Relaxed structures from a DFT study of interstitial F at the 1/2⟨110⟩ 60° dislocation in Ir (Fm-3m)

They can include metastable forms and reference structures, such as a clean host or a free molecule. Learned potentials proposed many of the starting structures, and made any amorphous part.

The defect in the dipole's cell (FIr630), relaxed in PBEsol with the first 420 atoms held:
631
Lattice="41.2196 0 -0.6772 1.2199 26.5685 0.7014 0 0 8.1259" pbc="T T T"
Ir 24.336 1.26 -0.314
Ir 26.027 3.374 -0.24
Ir 32.51 5.323 -0.163
Ir 27.737 5.492 -0.171
Ir 22.82 5.698 -0.175
Ir 37.247 5.254 -0.142
Ir 34.148 7.5 -0.118
Ir 38.822 7.468 -0.115
Ir 29.502 7.641 -0.119
Ir 24.94 7.872 -0.109
Ir 20.484 8.04 -0.073
Ir 35.735 9.694 -0.085
Ir 40.367 9.702 -0.11
Ir 31.114 9.81 -0.072
Ir 26.536 10.019 -0.053
Ir 16.011 7.983 0.024
Ir 21.998 10.23 -0.01
Ir 28.119 12.183 -0.007
Ir 23.564 12.403 0.025
Ir 17.475 10.246 0.074
Ir 19.005 12.484 0.07
Ir 25.146 14.57 0.064
Ir 15.953 14.682 0.139
Ir 20.551 14.695 0.09
Ir 22.118 16.889 0.12
Ir 12.946 10.178 0.213
Ir 14.444 12.432 0.158
Ir 11.351 14.57 0.23
Ir 23.715 19.074 0.159
Ir 11.497 7.925 0.259
Ir 9.859 12.287 0.304
Ir 23.893 25.694 0.313
Ir 8.376 9.992 0.387
Ir 5.27 12.09 0.448
Ir 6.76 14.384 0.36
Ir 2.274 7.549 0.544
Ir 6.922 7.704 0.468
Ir 3.773 9.811 0.503
Ir 2.463 0.949 0.604
Ir 3.997 3.19 0.607
Ir 0.762 5.301 0.563
Ir 5.506 5.436 0.586
Ir 7.292 1.122 0.678
Ir 8.803 3.365 0.669
Ir 10.305 5.602 0.677
Ir 12.145 1.304 0.775
Ir 17.028 1.386 0.948
Ir 13.699 3.519 0.879
Ir 21.9 1.357 1.022
Ir 18.641 3.585 1.041
Ir 28.447 3.265 1.122
Ir 23.597 3.489 1.104
Ir 15.245 5.711 1.092
Ir 34.88 5.274 1.2
Ir 39.614 5.263 1.228
Ir 30.131 5.398 1.186
Ir 25.317 5.599 1.183
Ir 20.22 5.746 1.175
Ir 36.484 7.469 1.239
Ir 41.159 7.496 1.235
Ir 31.819 7.558 1.235
Ir 27.206 7.746 1.238
Ir 18.258 8.008 1.315
Ir 22.705 7.995 1.259
Ir 33.421 9.737 1.276
Ir 38.051 9.682 1.26
Ir 28.818 9.905 1.289
Ir 24.265 10.141 1.319
Ir 19.733 10.259 1.379
Ir 25.842 12.299 1.363
Ir 21.284 12.469 1.398
Ir 22.851 14.649 1.43
Ir 5.482 23.209 1.39
Ir 6.988 25.452 1.382
Ir 13.752 7.978 1.495
Ir 15.216 10.219 1.49
Ir 16.726 12.467 1.462
Ir 13.652 14.636 1.533
Ir 18.251 14.704 1.465
Ir 24.428 16.827 1.468
Ir 15.171 16.891 1.512
Ir 19.802 16.921 1.481
Ir 12.038 19.034 1.535
Ir 16.707 19.131 1.51
Ir 21.382 19.122 1.511
Ir 8.789 21.141 1.481
Ir 13.537 21.285 1.504
Ir 18.272 21.353 1.531
Ir 10.291 23.387 1.456
Ir 15.081 23.522 1.514
Ir 11.82 25.629 1.454
Ir 12.154 12.372 1.579
Ir 9.054 14.484 1.645
Ir 10.546 16.768 1.584
Ir 7.398 18.868 1.626
Ir 23.007 21.306 1.554
Ir 24.653 23.467 1.613
Ir 19.867 23.557 1.579
Ir 16.652 25.742 1.564
Ir 21.483 25.749 1.647
Ir 9.222 7.81 1.74
Ir 10.664 10.097 1.656
Ir 7.565 12.187 1.735
Ir 5.95 16.577 1.71
Ir 26.309 25.604 1.682
Ir 6.079 9.893 1.807
Ir 4.466 14.286 1.794
Ir 1.602 3.119 1.934
Ir 3.131 5.362 1.928
Ir 4.603 7.618 1.871
Ir 1.461 9.747 1.895
Ir 2.972 12.011 1.86
Ir 4.875 1.031 1.997
Ir 6.399 3.274 1.99
Ir 7.892 5.521 1.958
Ir 9.719 1.218 2.072
Ir 11.224 3.461 2.081
Ir 14.583 1.353 2.225
Ir 19.468 1.397 2.347
Ir 16.165 3.555 2.34
Ir 12.782 5.647 2.277
Ir 24.336 1.26 2.395
Ir 21.138 3.581 2.435
Ir 26.027 3.374 2.469
Ir 32.51 5.323 2.546
Ir 27.737 5.492 2.538
Ir 17.706 5.741 2.507
Ir 22.82 5.698 2.534
Ir 37.247 5.254 2.567
Ir 34.148 7.5 2.59
Ir 38.822 7.468 2.594
Ir 29.502 7.641 2.589
Ir 24.94 7.872 2.6
Ir 20.484 8.04 2.636
Ir 35.735 9.694 2.624
Ir 40.367 9.702 2.598
Ir 31.114 9.81 2.636
Ir 16.011 7.983 2.732
Ir 26.536 10.019 2.656
Ir 21.998 10.23 2.698
Ir 28.119 12.183 2.702
Ir 23.564 12.403 2.733
Ir 17.475 10.246 2.783
Ir 19.005 12.484 2.778
Ir 25.146 14.57 2.772
Ir 15.953 14.682 2.848
Ir 20.551 14.695 2.799
Ir 17.486 16.921 2.847
Ir 22.118 16.889 2.828
Ir 6.395 21.055 2.807
Ir 11.166 21.22 2.848
Ir 7.888 23.301 2.78
Ir 12.688 23.464 2.837
Ir 9.407 25.544 2.772
Ir 12.946 10.178 2.922
Ir 14.444 12.432 2.867
Ir 11.351 14.57 2.938
Ir 12.857 16.839 2.896
Ir 9.711 18.96 2.923
Ir 14.371 19.093 2.871
Ir 19.045 19.142 2.863
Ir 23.715 19.074 2.867
Ir 15.905 21.333 2.87
Ir 20.639 21.343 2.898
Ir 17.475 23.554 2.904
Ir 14.233 25.7 2.857
Ir 11.497 7.925 2.968
Ir 9.859 12.287 3.013
Ir 8.244 16.68 2.993
Ir 22.258 23.529 2.953
Ir 23.893 25.694 3.022
Ir 19.07 25.762 2.969
Ir 8.376 9.992 3.096
Ir 6.76 14.384 3.069
Ir 6.922 7.704 3.177
Ir 3.773 9.811 3.212
Ir 5.27 12.09 3.156
Ir 2.463 0.949 3.312
Ir 3.997 3.19 3.316
Ir 0.762 5.301 3.272
Ir 5.506 5.436 3.295
Ir 2.274 7.549 3.253
Ir 7.292 1.122 3.386
Ir 8.803 3.365 3.377
Ir 10.305 5.602 3.386
Ir 12.145 1.304 3.484
Ir 13.699 3.519 3.587
Ir 17.028 1.386 3.657
Ir 21.9 1.357 3.731
Ir 18.641 3.585 3.749
Ir 28.447 3.265 3.831
Ir 23.597 3.489 3.813
Ir 15.245 5.711 3.801
Ir 34.88 5.274 3.908
Ir 39.614 5.263 3.937
Ir 30.131 5.398 3.894
Ir 25.317 5.599 3.892
Ir 20.22 5.746 3.883
Ir 36.484 7.469 3.947
Ir 41.159 7.496 3.944
Ir 31.819 7.558 3.943
Ir 27.206 7.746 3.947
Ir 18.258 8.008 4.023
Ir 22.705 7.995 3.968
Ir 33.421 9.737 3.985
Ir 38.051 9.682 3.968
Ir 28.818 9.905 3.998
Ir 24.265 10.141 4.028
Ir 19.733 10.259 4.088
Ir 25.842 12.299 4.071
Ir 21.284 12.469 4.106
Ir 22.851 14.649 4.139
Ir 5.482 23.209 4.098
Ir 6.988 25.452 4.091
Ir 13.752 7.978 4.203
Ir 15.216 10.219 4.199
Ir 16.726 12.467 4.17
Ir 13.652 14.636 4.241
Ir 18.251 14.704 4.174
Ir 24.428 16.827 4.177
Ir 15.171 16.891 4.221
Ir 19.802 16.921 4.19
Ir 12.038 19.034 4.244
Ir 16.707 19.132 4.218
Ir 21.382 19.122 4.219
Ir 8.789 21.141 4.19
Ir 13.537 21.285 4.213
Ir 18.272 21.353 4.239
Ir 10.291 23.387 4.164
Ir 15.081 23.522 4.222
Ir 11.82 25.629 4.163
Ir 12.154 12.372 4.288
Ir 10.546 16.768 4.292
Ir 7.398 18.868 4.335
Ir 23.007 21.306 4.263
Ir 24.653 23.467 4.322
Ir 19.867 23.557 4.287
Ir 16.652 25.742 4.273
Ir 9.222 7.81 4.449
Ir 10.664 10.097 4.365
Ir 7.565 12.187 4.444
Ir 9.054 14.484 4.353
Ir 5.95 16.577 4.419
Ir 26.309 25.604 4.39
Ir 21.483 25.749 4.355
Ir 6.079 9.893 4.516
Ir 4.466 14.286 4.503
Ir 1.602 3.119 4.642
Ir 3.131 5.362 4.637
Ir 4.603 7.618 4.579
Ir 1.461 9.747 4.604
Ir 2.972 12.011 4.569
Ir 4.875 1.031 4.705
Ir 6.399 3.274 4.699
Ir 7.892 5.521 4.667
Ir 9.719 1.218 4.78
Ir 11.224 3.461 4.79
Ir 14.583 1.353 4.933
Ir 16.165 3.555 5.048
Ir 12.782 5.647 4.985
Ir 24.336 1.26 5.103
Ir 19.468 1.397 5.056
Ir 21.138 3.581 5.144
Ir 26.027 3.374 5.178
Ir 27.737 5.492 5.246
Ir 17.706 5.741 5.216
Ir 22.82 5.698 5.243
Ir 32.51 5.323 5.254
Ir 37.247 5.254 5.275
Ir 34.148 7.5 5.299
Ir 38.822 7.468 5.302
Ir 29.502 7.641 5.298
Ir 24.94 7.872 5.308
Ir 20.484 8.04 5.344
Ir 35.735 9.694 5.333
Ir 40.367 9.702 5.307
Ir 31.114 9.81 5.345
Ir 16.011 7.983 5.441
Ir 26.536 10.019 5.365
Ir 21.998 10.23 5.407
Ir 28.119 12.183 5.411
Ir 23.564 12.403 5.442
Ir 17.475 10.246 5.492
Ir 19.005 12.484 5.487
Ir 25.146 14.57 5.481
Ir 20.551 14.695 5.508
Ir 22.118 16.889 5.537
Ir 6.395 21.055 5.516
Ir 7.888 23.301 5.489
Ir 12.688 23.464 5.546
Ir 9.407 25.544 5.481
Ir 12.946 10.178 5.63
Ir 14.444 12.432 5.576
Ir 11.351 14.57 5.647
Ir 15.953 14.682 5.556
Ir 12.857 16.839 5.605
Ir 17.486 16.921 5.556
Ir 9.711 18.96 5.631
Ir 14.371 19.093 5.58
Ir 19.045 19.142 5.572
Ir 23.715 19.074 5.576
Ir 11.166 21.22 5.557
Ir 15.905 21.333 5.579
Ir 20.639 21.343 5.607
Ir 17.475 23.554 5.613
Ir 14.233 25.7 5.565
Ir 11.497 7.925 5.676
Ir 9.859 12.287 5.722
Ir 8.244 16.68 5.702
Ir 22.258 23.529 5.662
Ir 23.893 25.694 5.73
Ir 19.07 25.762 5.678
Ir 8.376 9.992 5.804
Ir 6.76 14.384 5.778
Ir 6.922 7.704 5.885
Ir 3.773 9.811 5.921
Ir 5.27 12.09 5.865
Ir 2.463 0.949 6.021
Ir 3.997 3.19 6.024
Ir 0.762 5.301 5.981
Ir 5.506 5.436 6.003
Ir 2.274 7.549 5.961
Ir 7.292 1.122 6.095
Ir 8.803 3.365 6.086
Ir 10.305 5.602 6.094
Ir 12.145 1.304 6.192
Ir 13.699 3.519 6.296
Ir 17.028 1.386 6.366
Ir 21.9 1.357 6.439
Ir 28.447 3.265 6.539
Ir 23.597 3.489 6.521
Ir 18.641 3.585 6.458
Ir 15.245 5.711 6.509
Ir 34.88 5.274 6.617
Ir 39.614 5.263 6.645
Ir 30.131 5.398 6.603
Ir 25.317 5.599 6.6
Ir 20.22 5.746 6.592
Ir 36.484 7.469 6.656
Ir 41.159 7.496 6.652
Ir 31.819 7.558 6.652
Ir 27.206 7.746 6.655
Ir 18.258 8.008 6.732
Ir 22.705 7.995 6.677
Ir 33.421 9.737 6.694
Ir 38.051 9.682 6.677
Ir 28.818 9.905 6.707
Ir 24.265 10.141 6.737
Ir 19.733 10.259 6.796
Ir 25.842 12.299 6.78
Ir 21.284 12.469 6.815
Ir 22.851 14.649 6.848
Ir 5.482 23.209 6.807
Ir 6.988 25.452 6.799
Ir 13.752 7.978 6.912
Ir 15.216 10.219 6.908
Ir 16.726 12.467 6.879
Ir 18.251 14.704 6.882
Ir 24.428 16.827 6.886
Ir 15.171 16.891 6.929
Ir 19.802 16.921 6.899
Ir 16.707 19.132 6.927
Ir 21.382 19.122 6.928
Ir 8.789 21.141 6.899
Ir 13.537 21.285 6.922
Ir 18.272 21.353 6.948
Ir 10.291 23.387 6.873
Ir 15.081 23.522 6.931
Ir 11.82 25.629 6.871
Ir 12.154 12.372 6.997
Ir 13.652 14.636 6.95
Ir 10.546 16.768 7.001
Ir 7.398 18.868 7.043
Ir 12.038 19.034 6.952
Ir 23.007 21.306 6.971
Ir 24.653 23.467 7.03
Ir 19.867 23.557 6.996
Ir 16.652 25.742 6.982
Ir 10.664 10.097 7.074
Ir 9.054 14.484 7.062
Ir 5.95 16.577 7.128
Ir 26.309 25.604 7.099
Ir 21.483 25.749 7.064
Ir 9.222 7.81 7.158
Ir 6.079 9.893 7.224
Ir 7.565 12.187 7.153
Ir 4.466 14.286 7.211
Ir 3.131 5.362 7.346
Ir 4.603 7.618 7.288
Ir 1.461 9.747 7.313
Ir 2.972 12.011 7.277
Ir 4.875 1.031 7.414
Ir 1.602 3.119 7.351
Ir 6.399 3.274 7.407
Ir 7.892 5.521 7.376
Ir 9.719 1.218 7.489
Ir 11.224 3.461 7.498
Ir 14.583 1.353 7.642
Ir 12.782 5.647 7.694
Ir 19.468 1.397 7.765
Ir 16.165 3.555 7.757
Ir 21.138 3.581 7.852
Ir 17.706 5.741 7.925
Ir 6.395 21.055 8.225
Ir 7.888 23.301 8.198
Ir 9.407 25.544 8.19
Ir 12.857 16.839 8.313
Ir 17.486 16.921 8.265
Ir 9.711 18.96 8.34
Ir 14.371 19.093 8.289
Ir 19.045 19.142 8.28
Ir 11.166 21.22 8.266
Ir 15.905 21.333 8.287
Ir 20.639 21.343 8.316
Ir 12.688 23.464 8.254
Ir 17.475 23.554 8.321
Ir 14.233 25.7 8.274
Ir 8.244 16.68 8.411
Ir 22.258 23.529 8.371
Ir 19.07 25.762 8.387
Ir 29.183 1.047 -0.289
Ir 34.023 0.859 -0.246
Ir 38.847 0.851 -0.172
Ir 35.644 3.051 -0.183
Ir 30.857 3.167 -0.22
Ir 40.431 3.074 -0.124
Ir 37.293 11.893 -0.069
Ir 38.829 14.117 -0.065
Ir 40.347 16.355 -0.094
Ir 41.826 18.595 -0.1
Ir 32.691 11.985 -0.034
Ir 34.266 14.154 -0.003
Ir 29.706 14.348 0.034
Ir 35.832 16.337 0.009
Ir 31.285 16.515 0.073
Ir 26.728 16.736 0.105
Ir 37.341 18.552 0.075
Ir 32.877 18.676 0.121
Ir 34.542 20.748 0.061
Ir 28.333 18.9 0.153
Ir 30.038 21.052 0.202
Ir 25.349 21.24 0.21
Ir 40.393 20.866 0.328
Ir 31.867 23.18 0.274
Ir 27.037 23.385 0.269
Ir 28.721 25.508 0.339
Ir 3.667 16.475 0.438
Ir 36.984 23.046 0.391
Ir 33.588 25.269 0.367
Ir 0.672 11.948 0.55
Ir 2.175 14.205 0.508
Ir 41.852 23.086 0.521
Ir 38.507 25.22 0.463
Ir 36.428 0.833 1.14
Ir 31.613 0.933 1.083
Ir 26.76 1.157 1.053
Ir 38.036 3.045 1.197
Ir 33.255 3.088 1.152
Ir 41.109 14.15 1.245
Ir 34.991 11.921 1.305
Ir 39.592 11.908 1.261
Ir 30.4 12.071 1.333
Ir 36.549 14.111 1.325
Ir 38.091 16.322 1.322
Ir 39.592 18.548 1.342
Ir 3.983 20.987 1.342
Ir 2.155 25.294 1.284
Ir 31.984 14.25 1.371
Ir 27.428 14.464 1.404
Ir 33.553 16.395 1.405
Ir 29.014 16.632 1.447
Ir 35.107 18.507 1.443
Ir 30.618 18.793 1.5
Ir 26.031 18.996 1.512
Ir 38.159 20.783 1.613
Ir 32.36 20.942 1.561
F 36.148 20.856 1.566
Ir 27.72 21.153 1.565
Ir 29.442 23.289 1.629
Ir 34.277 23.044 1.673
Ir 31.146 25.398 1.705
Ir 2.844 18.652 1.837
Ir 39.399 23.073 1.801
Ir 36.003 25.169 1.771
Ir 0.058 0.9 1.916
Ir 1.392 16.4 1.873
Ir 40.956 25.257 1.881
Ir 29.185 1.047 2.418
Ir 34.021 0.858 2.465
Ir 38.848 0.851 2.538
Ir 35.644 3.049 2.525
Ir 30.856 3.169 2.49
Ir 1.562 20.939 2.499
Ir 40.429 3.073 2.583
Ir 37.293 11.893 2.64
Ir 38.829 14.115 2.648
Ir 40.347 16.356 2.624
Ir 41.817 18.608 2.624
Ir 32.69 11.985 2.675
Ir 34.267 14.153 2.703
Ir 29.706 14.349 2.741
Ir 35.833 16.33 2.729
Ir 3.073 23.135 2.675
Ir 4.576 25.365 2.696
Ir 31.288 16.518 2.784
Ir 26.727 16.736 2.814
Ir 37.357 18.546 2.764
Ir 32.883 18.69 2.85
Ir 28.331 18.9 2.863
Ir 30.038 21.053 2.931
Ir 25.349 21.239 2.913
Ir 40.371 20.897 3.041
Ir 31.857 23.179 2.998
Ir 27.04 23.385 2.977
Ir 28.723 25.509 3.047
Ir 3.667 16.475 3.146
Ir 5.108 18.754 3.073
Ir 34.544 20.799 3.067
Ir 36.937 23.05 3.125
Ir 33.587 25.264 3.102
Ir 2.175 14.205 3.217
Ir 41.85 23.093 3.232
Ir 38.503 25.218 3.175
Ir 0.673 11.948 3.258
Ir 36.43 0.832 3.849
Ir 31.608 0.937 3.791
Ir 26.761 1.157 3.761
Ir 38.035 3.047 3.906
Ir 33.254 3.09 3.86
Ir 34.99 11.922 4.014
Ir 39.593 11.905 3.97
Ir 30.401 12.073 4.043
Ir 36.551 14.105 4.032
Ir 41.109 14.148 3.955
Ir 38.09 16.333 4.037
Ir 2.155 25.294 3.993
Ir 31.986 14.248 4.078
Ir 27.429 14.464 4.113
Ir 33.56 16.403 4.112
Ir 35.133 18.534 4.138
Ir 39.566 18.614 4.085
Ir 3.978 20.987 4.051
Ir 29.013 16.632 4.154
Ir 30.615 18.792 4.211
Ir 26.029 18.994 4.22
Ir 32.349 20.923 4.314
Ir 37.911 20.858 4.311
Ir 27.678 21.151 4.27
Ir 29.434 23.287 4.338
Ir 34.383 23.027 4.417
Ir 31.147 25.395 4.415
Ir 2.845 18.651 4.544
Ir 39.393 23.05 4.502
Ir 36.029 25.191 4.484
Ir 0.058 0.899 4.624
Ir 1.392 16.399 4.58
Ir 40.945 25.254 4.591
Ir 29.185 1.048 5.128
Ir 34.027 0.852 5.173
Ir 38.861 0.86 5.248
Ir 35.642 3.05 5.234
Ir 30.857 3.167 5.197
Ir 1.541 20.941 5.208
Ir 40.429 3.072 5.292
Ir 37.293 11.893 5.349
Ir 40.346 16.362 5.326
Ir 41.82 18.6 5.325
Ir 32.692 11.986 5.383
Ir 38.826 14.121 5.355
Ir 34.267 14.159 5.413
Ir 35.831 16.327 5.434
Ir 3.077 23.13 5.386
Ir 4.575 25.364 5.406
Ir 29.71 14.357 5.451
Ir 31.29 16.511 5.49
Ir 26.727 16.735 5.522
Ir 37.32 18.601 5.493
Ir 32.884 18.657 5.536
Ir 28.333 18.904 5.571
Ir 35.489 20.824 5.61
Ir 30.01 21.05 5.629
Ir 25.346 21.238 5.625
Ir 40.359 20.884 5.746
Ir 31.849 23.163 5.701
Ir 27.032 23.384 5.686
Ir 5.111 18.752 5.78
Ir 36.939 22.998 5.815
Ir 33.571 25.271 5.797
Ir 28.718 25.509 5.756
Ir 2.176 14.204 5.925
Ir 3.667 16.475 5.854
Ir 41.838 23.089 5.937
Ir 38.508 25.223 5.883
Ir 0.674 11.944 5.966
Ir 31.606 0.94 6.502
Ir 26.761 1.156 6.47
Ir 36.437 0.838 6.557
Ir 38.038 3.05 6.616
Ir 33.254 3.092 6.569
Ir 34.99 11.923 6.723
Ir 39.593 11.905 6.677
Ir 30.401 12.074 6.75
Ir 36.549 14.108 6.746
Ir 41.11 14.146 6.659
Ir 38.088 16.337 6.733
Ir 2.152 25.292 6.701
Ir 31.985 14.246 6.789
Ir 27.429 14.463 6.82
Ir 33.559 16.403 6.821
Ir 39.568 18.597 6.777
Ir 4.008 20.983 6.765
Ir 29.015 16.632 6.864
Ir 35.11 18.552 6.87
Ir 30.618 18.791 6.911
Ir 26.03 18.994 6.929
Ir 32.341 20.911 6.945
Ir 37.891 20.835 7.023
Ir 27.679 21.152 6.989
Ir 29.432 23.289 7.047
Ir 34.425 23.072 7.101
Ir 31.144 25.396 7.121
Ir 2.847 18.651 7.25
Ir 39.387 23.035 7.207
Ir 36.056 25.194 7.194
Ir 0.056 0.897 7.333
Ir 1.393 16.398 7.288
Ir 40.945 25.248 7.299
Ir 1.553 20.935 7.9
Ir 3.073 23.13 8.09
Ir 4.575 25.364 8.113
Ir 5.109 18.755 8.49

The defect in the perfect supercell (FIr243), relaxed in PBEsol with the first 27 atoms held:
244
Lattice="21.1117 0 1.3543 11.7287 19.9043 1.3543 0 0 8.1259" pbc="T T T"
Ir 5.473 4.423 1.354
Ir 7.037 6.635 1.354
Ir 13.293 8.846 1.354
Ir 4.692 6.635 2.709
Ir 23.457 6.635 2.709
Ir 20.33 8.846 2.709
Ir 17.202 11.058 2.709
Ir 5.473 4.423 4.063
Ir 7.037 6.635 4.063
Ir 13.293 8.846 4.063
Ir 22.676 8.846 4.063
Ir 19.548 11.058 4.063
Ir 4.692 6.635 5.417
Ir 23.457 6.635 5.417
Ir 20.33 8.846 5.417
Ir 17.202 11.058 5.417
Ir 5.473 4.423 6.772
Ir 7.037 6.635 6.772
Ir 13.293 8.846 6.772
Ir 22.676 8.846 6.772
Ir 19.548 11.058 6.772
Ir 4.692 6.635 8.126
Ir 23.457 6.635 8.126
Ir 20.33 8.846 8.126
Ir 17.202 11.058 8.126
Ir 22.676 8.846 9.48
Ir 19.548 11.058 9.48
Ir -0.002 -0.001 0
Ir 2.351 0.001 1.352
Ir 7.036 0.002 1.354
Ir 11.722 0.004 1.355
Ir 16.423 0.363 1.354
Ir 3.911 2.213 1.355
Ir 8.6 2.214 1.355
Ir 13.286 2.216 1.354
Ir 18.035 2.296 1.355
Ir 10.164 4.422 1.354
Ir 14.851 4.447 1.354
Ir 11.727 6.633 1.354
Ir 16.421 6.645 1.354
Ir 8.603 8.84 1.355
Ir 10.169 11.046 1.355
Ir 14.859 11.056 1.355
Ir 11.736 13.259 1.355
Ir 13.304 15.476 1.355
Ir 0.013 0.004 2.71
Ir 4.692 0.002 2.708
Ir 9.377 0.003 2.708
Ir 18.759 -0.001 2.704
Ir 1.566 2.212 2.707
Ir 6.255 2.213 2.708
Ir 10.942 2.214 2.71
Ir 20.339 2.223 2.711
Ir 3.13 4.425 2.709
Ir 7.817 4.424 2.708
Ir 12.507 4.425 2.707
Ir 17.206 4.449 2.714
Ir 21.898 4.427 2.708
Ir 9.381 6.631 2.708
Ir 14.072 6.641 2.709
Ir 18.771 6.644 2.709
Ir 6.255 8.844 2.709
Ir 10.95 8.835 2.707
Ir 15.638 8.849 2.709
Ir 25.023 8.845 2.709
Ir 21.883 11.044 2.709
Ir 7.821 11.05 2.707
Ir 12.515 11.05 2.708
Ir 26.587 11.053 2.709
Ir 9.393 13.246 2.71
Ir 23.435 13.244 2.708
Ir 14.08 13.265 2.709
Ir 18.765 13.267 2.709
Ir 28.151 13.268 2.708
Ir 24.96 15.403 2.71
Ir 10.965 15.467 2.703
Ir 15.645 15.478 2.709
Ir 20.32 15.476 2.709
Ir 29.721 15.473 2.709
Ir 26.244 17.567 2.708
Ir 12.532 17.689 2.711
Ir 17.208 17.692 2.707
Ir 21.869 17.69 2.708
Ir 31.285 17.686 2.711
F 28.099 18.281 2.711
Ir 15.614 2.294 2.756
Ir 2.354 0.001 4.063
Ir 7.034 0.002 4.063
Ir 11.72 0.003 4.066
Ir 3.914 2.214 4.063
Ir 8.598 2.213 4.063
Ir 13.286 2.217 4.067
Ir 17.992 2.22 4.066
Ir 10.162 4.423 4.063
Ir 19.552 4.431 4.066
Ir 14.848 4.454 4.074
Ir 11.728 6.632 4.063
Ir 16.419 6.646 4.065
Ir 21.113 6.636 4.064
Ir 8.601 8.841 4.063
Ir 17.984 8.849 4.064
Ir 10.174 11.034 4.057
Ir 14.857 11.058 4.063
Ir 24.237 11.052 4.064
Ir 11.739 13.256 4.061
Ir 16.422 13.267 4.063
Ir 21.105 13.263 4.064
Ir 25.797 13.256 4.065
Ir 13.307 15.475 4.061
Ir 17.983 15.479 4.064
Ir 22.654 15.468 4.069
Ir 27.364 15.484 4.061
Ir 14.876 17.692 4.056
Ir 19.541 17.692 4.067
Ir 24.155 17.69 4.112
Ir 25.807 19.901 4.053
Ir 29.112 17.563 4.286
Ir 0.013 0.004 5.415
Ir 4.693 0.002 5.417
Ir 9.376 0 5.417
Ir 18.776 0.013 5.417
Ir 1.567 2.212 5.419
Ir 6.257 2.213 5.418
Ir 10.947 2.21 5.418
Ir 15.638 2.229 5.417
Ir 20.338 2.217 5.417
Ir 3.131 4.424 5.417
Ir 7.818 4.424 5.417
Ir 12.508 4.428 5.416
Ir 17.207 4.434 5.417
Ir 21.898 4.426 5.417
Ir 9.382 6.632 5.417
Ir 18.768 6.641 5.417
Ir 14.066 6.664 5.417
Ir 6.255 8.841 5.418
Ir 10.948 8.839 5.417
Ir 25.021 8.843 5.418
Ir 15.639 8.854 5.417
Ir 7.822 11.047 5.418
Ir 12.514 11.052 5.418
Ir 21.892 11.055 5.418
Ir 26.586 11.054 5.416
Ir 9.403 13.222 5.418
Ir 14.08 13.265 5.418
Ir 18.764 13.268 5.419
Ir 23.453 13.262 5.42
Ir 28.15 13.253 5.419
Ir 29.746 15.4 5.447
Ir 10.976 15.459 5.418
Ir 15.641 15.478 5.417
Ir 20.32 15.479 5.421
Ir 25.017 15.471 5.421
Ir 12.557 17.687 5.418
Ir 17.197 17.692 5.415
Ir 21.861 17.689 5.429
Ir 26.593 17.683 5.399
Ir 31.36 17.685 5.447
Ir 28.159 19.901 5.399
Ir 2.35 0.002 6.773
Ir 7.035 0.002 6.772
Ir 11.72 0.003 6.768
Ir 3.91 2.213 6.771
Ir 8.597 2.212 6.772
Ir 13.287 2.218 6.768
Ir 17.991 2.22 6.769
Ir 10.162 4.423 6.772
Ir 19.552 4.43 6.769
Ir 14.848 4.454 6.76
Ir 11.728 6.632 6.772
Ir 16.419 6.645 6.769
Ir 21.113 6.637 6.771
Ir 8.601 8.841 6.772
Ir 17.985 8.85 6.771
Ir 10.174 11.035 6.778
Ir 14.857 11.057 6.772
Ir 24.239 11.053 6.772
Ir 11.738 13.256 6.774
Ir 16.42 13.267 6.772
Ir 21.107 13.265 6.772
Ir 25.801 13.258 6.772
Ir 13.305 15.474 6.774
Ir 17.977 15.478 6.772
Ir 22.668 15.473 6.773
Ir 27.357 15.466 6.773
Ir 14.876 17.692 6.778
Ir 19.517 17.692 6.772
Ir 24.223 17.688 6.771
Ir 28.954 17.675 6.773
Ir 25.815 19.894 6.772
Ir 4.693 0.001 8.126
Ir 9.377 0.003 8.127
Ir 18.758 -0.002 8.128
Ir 1.568 2.212 8.126
Ir 6.254 2.213 8.127
Ir 10.942 2.213 8.124
Ir 20.339 2.222 8.125
Ir 15.614 2.292 8.077
Ir 3.13 4.424 8.126
Ir 7.817 4.424 8.126
Ir 12.506 4.425 8.127
Ir 17.206 4.449 8.12
Ir 21.898 4.428 8.125
Ir 9.381 6.631 8.127
Ir 14.073 6.641 8.125
Ir 18.77 6.643 8.126
Ir 6.255 8.845 8.126
Ir 10.949 8.835 8.129
Ir 15.639 8.849 8.126
Ir 25.022 8.843 8.126
Ir 7.821 11.051 8.128
Ir 12.515 11.05 8.127
Ir 21.892 11.055 8.126
Ir 26.586 11.055 8.127
Ir 9.393 13.245 8.126
Ir 14.079 13.265 8.126
Ir 18.764 13.268 8.125
Ir 23.453 13.262 8.123
Ir 28.151 13.254 8.125
Ir 29.748 15.401 8.097
Ir 10.966 15.468 8.133
Ir 15.643 15.477 8.128
Ir 20.32 15.478 8.124
Ir 25.016 15.47 8.124
Ir 12.534 17.69 8.125
Ir 17.201 17.693 8.13
Ir 21.862 17.69 8.115
Ir 26.591 17.683 8.145
Ir 31.362 17.687 8.098
Ir 28.158 19.901 8.142
Ir 29.112 17.562 9.258
Ir 24.154 17.688 9.433
Ir 19.564 4.451 9.48
Ir 21.121 6.649 9.48
Ir 17.985 8.849 9.48
Ir 24.237 11.051 9.481
Ir 16.423 13.267 9.481
Ir 21.106 13.262 9.48
Ir 25.796 13.256 9.479
Ir 17.984 15.479 9.481
Ir 22.653 15.468 9.477
Ir 27.365 15.488 9.486
Ir 14.863 17.693 9.48
Ir 19.54 17.693 9.478
Ir 25.805 19.901 9.489
